Relaxed structures: Fm-3m KI(110) on R-3c Al2O3(01-12)

2 cells of KI(110) on 3 of Al2O3(01-12), with [1-10] along [01-1-1]; the film is strained by +3.1% and +1.6% in the plane and −2.1% along its normal. The learned potential PET-MAD placed the film on the substrate, for up to three pairs of terminations. DFT then relaxed up to 6 Å on each side of the interface, with the rest of the substrate held and the rest of the film rigid, and the same atoms of each slab alone.

The interface (60 Al, 16 I, 16 K and 90 O atoms), relaxed in r2SCAN+rVV10:
182
Lattice="0 5.1145 0 -14.2472 0 0 0 0 50.4" pbc="T T F"
O -11.106 1.017 7.516
O -6.357 1.017 7.516
O -1.608 1.017 7.516
O -10.264 3.575 7.518
O -5.515 3.575 7.518
O -0.766 3.575 7.518
Al -9.633 0.123 7.925
Al -4.884 0.123 7.925
Al -0.135 0.123 7.925
Al -11.737 2.68 7.925
Al -6.988 2.68 7.925
Al -2.239 2.68 7.925
O -13.317 1.597 8.431
O -8.568 1.597 8.431
O -3.819 1.597 8.431
O -12.803 4.154 8.431
O -8.053 4.154 8.431
O -3.304 4.154 8.431
Al -11.89 0.474 9.206
Al -7.141 0.474 9.206
Al -2.392 0.474 9.206
Al -14.229 3.032 9.207
Al -9.48 3.032 9.207
Al -4.731 3.032 9.207
O -11.137 2.291 9.656
O -6.388 2.291 9.656
O -1.639 2.291 9.656
O -10.233 4.849 9.656
O -5.484 4.849 9.656
O -0.735 4.849 9.656
O -12.609 0.562 10.932
O -7.86 0.562 10.932
O -3.111 0.562 10.932
O -13.511 3.118 10.933
O -8.762 3.118 10.933
O -4.013 3.118 10.933
Al -11.872 2.348 11.318
Al -7.122 2.348 11.318
Al -2.373 2.348 11.318
Al -9.499 4.905 11.319
Al -4.75 4.905 11.319
Al -0.001 4.905 11.319
O -10.418 1.233 12.026
O -5.669 1.233 12.026
O -0.92 1.233 12.026
O -10.953 3.791 12.026
O -6.203 3.791 12.026
O -1.454 3.791 12.026
Al -11.873 0.119 12.734
Al -7.124 0.119 12.734
Al -2.374 0.119 12.734
Al -9.498 2.676 12.734
Al -4.749 2.676 12.734
Al 0 2.676 12.734
O -12.6 1.909 13.089
O -7.851 1.909 13.089
O -3.102 1.909 13.089
O -13.52 4.466 13.089
O -8.771 4.466 13.089
O -4.022 4.466 13.089
O -11.145 0.206 14.435
O -6.396 0.206 14.435
O -1.647 0.206 14.435
O -10.225 2.763 14.435
O -5.476 2.763 14.435
O -0.727 2.763 14.435
Al -11.873 1.996 14.79
Al -7.124 1.996 14.79
Al -2.374 1.996 14.79
Al -9.498 4.553 14.79
Al -4.749 4.553 14.79
Al 0 4.553 14.79
O -13.327 0.881 15.498
O -8.578 0.881 15.498
O -3.829 0.881 15.498
O -12.793 3.438 15.498
O -8.044 3.438 15.498
O -3.295 3.438 15.498
Al -9.498 2.323 16.206
Al -4.749 2.323 16.206
Al 0 2.323 16.206
Al -11.873 4.881 16.206
Al -7.124 4.881 16.206
Al -2.374 4.881 16.206
O -11.145 1.556 16.561
O -6.396 1.556 16.561
O -1.647 1.556 16.561
O -10.225 4.114 16.561
O -5.476 4.114 16.561
O -0.727 4.114 16.561
O -13.52 2.411 17.907
O -8.771 2.411 17.907
O -4.022 2.411 17.907
O -12.6 4.968 17.907
O -7.851 4.968 17.907
O -3.102 4.968 17.907
Al -11.873 1.643 18.262
Al -7.124 1.643 18.262
Al -2.374 1.643 18.262
Al -9.498 4.201 18.262
Al -4.749 4.201 18.262
Al 0 4.201 18.262
O -10.418 0.526 18.948
O -5.667 0.527 18.96
O -0.923 0.529 18.962
O -10.951 3.081 18.951
O -6.2 3.083 18.96
O -1.458 3.089 18.954
Al -11.871 4.521 19.65
Al -9.493 1.958 19.671
Al -4.754 1.971 19.68
Al -0.002 1.974 19.657
Al -7.12 4.524 19.67
Al -2.38 4.528 19.682
O -13.522 3.767 20.048
O -12.605 1.204 20.051
O -7.849 1.193 20.056
O -3.116 1.201 20.068
O -8.753 3.743 20.057
O -4.018 3.756 20.071
O -10.202 2.004 21.344
O -0.756 2.055 21.311
O -11.123 4.562 21.296
O -6.376 4.58 21.343
O -5.492 2.028 21.357
O -1.674 4.593 21.365
Al -11.85 1.29 21.753
Al -7.16 1.275 21.787
Al -2.398 1.276 21.797
Al -9.477 3.78 21.781
Al -4.712 3.855 21.803
Al -0.027 3.877 21.751
O -8.565 0.134 22.521
O -13.333 0.165 22.51
O -12.803 2.722 22.504
O -3.815 0.184 22.584
O -8.054 2.698 22.573
O -3.309 2.73 22.579
Al -0.104 1.675 22.979
Al -11.733 4.177 22.974
Al -7.026 4.181 23.037
Al -4.883 1.652 23.074
Al -9.623 1.587 23.222
Al -2.263 4.215 23.22
O -11.18 0.732 23.422
O -6.349 0.728 23.507
O -1.544 0.788 23.469
O -10.295 3.284 23.458
O -5.542 3.311 23.518
O -0.71 3.336 23.48
K -13.809 4.674 25.67
I -9.205 0.496 25.902
I -2.853 4.351 26.02
K -6.029 4.893 26.084
I -13.317 2.206 28.108
K -9.714 2.761 28.202
K -2.617 2.078 28.406
I -6.112 2.341 28.47
K -13.286 4.872 30.799
I -9.724 4.872 30.799
K -6.162 4.872 30.799
I -2.6 4.872 30.799
I -13.286 2.315 33.227
K -9.724 2.315 33.227
I -6.162 2.315 33.227
K -2.6 2.315 33.227
K -13.286 4.872 35.654
I -9.724 4.872 35.654
K -6.162 4.872 35.654
I -2.6 4.872 35.654
I -13.286 2.315 38.081
K -9.724 2.315 38.081
I -6.162 2.315 38.081
K -2.6 2.315 38.081
I -9.722 4.874 40.516
I -2.599 4.874 40.516
K -13.28 4.873 40.561
K -6.157 4.873 40.561
K -9.722 2.316 42.801
K -2.598 2.316 42.801
I -13.287 2.317 42.912
I -6.163 2.317 42.912

The strained slab of Fm-3m KI(110) alone (16 I and 16 K atoms), relaxed in r2SCAN+rVV10:
32
Lattice="0 5.1145 0 -14.2472 0 0 0 0 30.24" pbc="T T F"
I -9.717 4.885 6.648
I -2.588 4.878 6.645
K -13.268 4.882 6.764
K -6.148 4.877 6.759
K -9.719 2.325 8.996
K -2.592 2.32 8.993
I -13.278 2.321 9.057
I -6.163 2.323 9.054
K -13.29 4.876 11.482
I -9.728 4.876 11.482
K -6.167 4.876 11.482
I -2.605 4.876 11.482
I -13.29 2.319 13.91
K -9.728 2.319 13.91
I -6.167 2.319 13.91
K -2.605 2.319 13.91
K -13.29 4.876 16.337
I -9.728 4.876 16.337
K -6.167 4.876 16.337
I -2.605 4.876 16.337
I -13.29 2.319 18.765
K -9.728 2.319 18.765
I -6.167 2.319 18.765
K -2.605 2.319 18.765
K -13.285 4.877 21.244
I -9.727 4.878 21.199
K -6.161 4.877 21.244
I -2.603 4.878 21.199
K -9.726 2.32 23.484
K -2.603 2.32 23.484
I -13.291 2.321 23.595
I -6.168 2.321 23.595
